Relaxed structures: C2/m CuAl(10-1) on P6/mmm YCu5(10-10)

1 cell of CuAl(10-1) on 2 of YCu5(10-10), with [010] along [0001]; the film is strained by +2.0% and −1.3% in the plane and −0.2% along its normal. The learned potential PET-MAD placed the film on the substrate, for up to three pairs of terminations. DFT then relaxed up to 6 Å on each side of the interface, with the rest of the substrate held and the rest of the film rigid, and the same atoms of each slab alone.

The strained slab of C2/m CuAl(10-1) alone (20 Al and 20 Cu atoms), relaxed in r2SCAN+rVV10:
40
Lattice="4.0101 0 0 0 9.9897 0 0 0 25.92" pbc="T T F"
Al 4.009 5.349 6.507
Al 2.005 7.244 6.955
Cu 2.006 9.853 7.297
Al 2.006 2.458 7.723
Al 0.001 8.761 8.059
Cu 0.001 1.176 8.222
Cu 0.001 3.732 8.326
Cu 0.001 6.45 8.681
Al 2.006 5.061 8.987
Cu 2.006 7.763 9.477
Al 2.006 0.286 9.7
Al 0.001 2.233 10.389
Cu 0.001 4.875 10.623
Al 0.001 7.636 10.994
Cu 2.006 6.231 11.575
Al 2.006 3.83 11.707
Cu 2.007 8.832 11.766
Cu 2.007 1.435 11.87
Al 0.002 0.09 12.489
Cu 0.002 2.764 12.819
Al 0 5.373 13.043
Al 2.008 7.324 13.768
Cu 2.007 9.934 13.992
Al 2.006 2.619 14.323
Cu 0.001 1.26 14.891
Cu 0.001 3.882 15.062
Al 0.002 8.86 15.147
Cu 0.003 6.436 15.258
Al 2.008 5.037 15.925
Cu 2.007 7.796 16.117
Al 2.005 0.47 16.396
Al 4.01 2.429 17.044
Cu 0.002 4.92 17.523
Al 0.002 7.566 17.758
Cu 2.006 6.289 18.117
Cu 2.006 8.88 18.345
Cu 2.007 1.479 18.58
Al 2.007 3.933 18.707
Al 0.002 0.162 18.858
Cu 0.002 2.681 19.405

The interface (20 Al, 50 Cu and 6 Y atoms), relaxed in r2SCAN+rVV10:
76
Lattice="4.0101 0 0 0 9.9897 0 0 0 40.32" pbc="T T F"
Cu 4.005 0 7.385
Cu 4.005 4.995 7.385
Cu 2.001 1.204 8.075
Cu 2.001 3.792 8.075
Cu 2.001 6.199 8.075
Cu 2.001 8.787 8.075
Cu 4.006 2.498 8.561
Cu 4.006 7.493 8.561
Y 4.003 0.002 10.105
Cu 2.003 2.499 10.136
Y 4.003 4.997 10.105
Cu 2.003 7.494 10.136
Cu 0 2.498 11.575
Cu 0 7.493 11.575
Cu 2.005 1.249 12.268
Cu 2.005 3.746 12.268
Cu 2.005 6.244 12.268
Cu 2.005 8.741 12.268
Cu 0 0 12.989
Cu 0 4.995 12.989
Cu 2.007 0 14.415
Cu 2.007 4.988 14.429
Y 4.005 7.481 14.374
Y 4.006 2.495 14.463
Cu 0.005 9.98 15.82
Cu 0.005 5.005 15.864
Cu 2.011 8.732 16.546
Cu 2.011 1.24 16.598
Cu 2.01 3.735 16.567
Cu 2.011 6.218 16.621
Cu 0.008 7.438 17.158
Cu 0.007 2.431 17.366
Cu 2.014 2.615 18.742
Cu 2.016 7.614 18.745
Y 0.013 9.723 18.662
Y 0.012 5.14 18.771
Al 0.01 2.248 20.098
Al 2.017 3.921 20.835
Cu 2.019 6.443 20.845
Al 2.02 9.099 20.97
Cu 0.015 0.413 21.849
Cu 0.015 7.863 21.779
Al 0.014 5.473 21.989
Cu 0.015 3.077 22.359
Al 2.02 1.623 22.707
Cu 2.02 4.421 23.222
Al 2.02 7.044 23.258
Al 0.016 8.908 23.992
Cu 0.016 1.481 24.274
Al 0.016 4.259 24.703
Cu 2.021 2.869 25.258
Al 2.021 0.472 25.369
Cu 2.021 5.517 25.406
Cu 2.022 8.073 25.482
Al 0.017 6.739 26.146
Cu 0.016 9.414 26.476
Al 0.014 2.033 26.699
Al 2.022 3.983 27.425
Cu 2.021 6.594 27.648
Al 2.021 9.268 27.98
Cu 0.016 7.909 28.547
Cu 0.015 0.541 28.719
Al 0.017 5.519 28.803
Cu 0.017 3.096 28.915
Al 2.022 1.697 29.581
Cu 2.021 4.456 29.774
Al 2.019 7.12 30.052
Al 0.014 9.078 30.7
Cu 0.016 1.58 31.18
Al 0.016 4.226 31.415
Cu 2.021 2.949 31.774
Cu 2.021 5.54 32.001
Cu 2.022 8.128 32.236
Al 2.021 0.593 32.364
Al 0.016 6.811 32.514
Cu 0.016 9.331 33.062

The interface (20 Al, 50 Cu and 6 Y atoms), relaxed in r2SCAN+rVV10:
76
Lattice="4.0101 0 0 0 9.9897 0 0 0 38.4" pbc="T T F"
Y 4.008 2.497 6.83
Cu 2.001 4.994 6.815
Y 4.008 7.491 6.83
Cu 2.001 9.989 6.815
Cu 4.006 0 8.203
Cu 4.006 4.995 8.203
Cu 2.002 1.255 8.903
Cu 2.003 3.736 8.903
Cu 2.002 6.25 8.903
Cu 2.003 8.731 8.903
Cu 4.008 2.498 9.629
Cu 4.008 7.493 9.629
Y 0.001 0.003 11.057
Cu 2.004 2.496 11.057
Y 0.001 4.998 11.057
Cu 2.004 7.491 11.057
Cu 0 2.497 12.473
Cu 0 7.492 12.473
Cu 2.005 1.249 13.194
Cu 2.005 3.746 13.194
Cu 2.005 6.244 13.194
Cu 2.005 8.741 13.194
Cu 0 0.049 13.931
Cu 0 4.971 13.913
Y 0.003 7.564 15.208
Cu 2.005 4.939 15.286
Cu 2.005 0.05 15.493
Y 4.008 2.451 15.458
Cu 4.009 4.994 16.617
Cu 4.009 0.035 17.098
Cu 2.004 6.223 17.394
Cu 2.004 3.833 17.575
Cu 2.004 8.78 17.712
Cu 4.009 7.314 17.774
Cu 2.004 1.324 17.851
Cu 4.009 2.924 18.369
Al 4.008 5.276 18.981
Cu 4.009 8.754 19.436
Al 4.009 1.069 19.669
Al 2.004 7.316 19.767
Cu 2.003 2.509 20.13
Cu 2.004 9.83 20.239
Cu 2.003 5.004 20.491
Al 4.008 3.619 21.104
Cu 4.008 6.462 21.227
Al 4.008 8.986 21.737
Al 2.003 0.982 22.322
Cu 2.003 3.561 22.578
Al 2.003 6.301 22.774
Cu 4.008 4.929 23.489
Al 4.008 2.51 23.674
Cu 4.009 7.467 23.659
Cu 4.009 0.118 23.844
Al 2.004 8.747 24.436
Cu 2.004 1.431 24.765
Al 2.002 4.04 24.989
Al 4.009 5.991 25.714
Cu 4.009 8.602 25.938
Al 4.008 1.286 26.269
Cu 2.002 9.913 26.855
Cu 2.002 2.533 26.995
Al 2.005 7.525 27.11
Cu 2.005 5.129 27.165
Al 4.009 3.748 27.813
Cu 4.009 6.407 28.142
Al 4.007 9.114 28.346
Al 2.003 1.086 29.02
Cu 2.004 3.611 29.257
Al 2.004 6.254 29.761
Cu 4.009 7.586 30.329
Cu 4.008 4.971 30.353
Cu 0 0.169 30.529
Al 0 2.583 30.622
Al 2.005 8.864 30.875
Cu 2.005 1.472 31.413
Al 2.002 4.061 31.677

The strained slab of C2/m CuAl(10-1) alone (20 Al and 20 Cu atoms), relaxed in r2SCAN+rVV10:
40
Lattice="4.0101 0 0 0 9.9897 0 0 0 25.92" pbc="T T F"
Al 4.005 5.962 6.575
Cu 4.005 8.555 6.829
Al 4.005 1.129 7.337
Al 2 7.429 7.598
Cu 2 9.853 7.753
Cu 2 2.423 7.941
Cu 2 5.045 7.937
Al 4.005 3.763 8.506
Cu 4.005 6.399 9.014
Al 4.005 8.943 9.229
Al 2.001 0.884 9.939
Cu 2.001 3.619 10.143
Al 2.001 6.26 10.444
Cu 4.006 4.903 11.138
Al 4.006 2.497 11.199
Cu 4.007 7.481 11.283
Cu 4.008 0.092 11.422
Al 2.003 8.74 12.039
Cu 2.002 1.424 12.369
Al 2.001 4.033 12.593
Al 4.008 5.984 13.318
Cu 4.008 8.595 13.542
Al 4.007 1.279 13.873
Cu 2.001 9.906 14.458
Cu 2.001 2.526 14.598
Al 2.003 7.518 14.713
Cu 2.003 5.122 14.768
Al 4.008 3.74 15.417
Cu 4.008 6.399 15.745
Al 4.006 9.107 15.95
Al 2.002 1.079 16.624
Cu 2.002 3.604 16.861
Al 2.003 6.247 17.365
Cu 4.008 7.579 17.932
Cu 4.007 4.963 17.956
Cu 4.009 0.162 18.132
Al 4.009 2.576 18.226
Al 2.004 8.857 18.479
Cu 2.004 1.465 19.017
Al 2.001 4.054 19.28
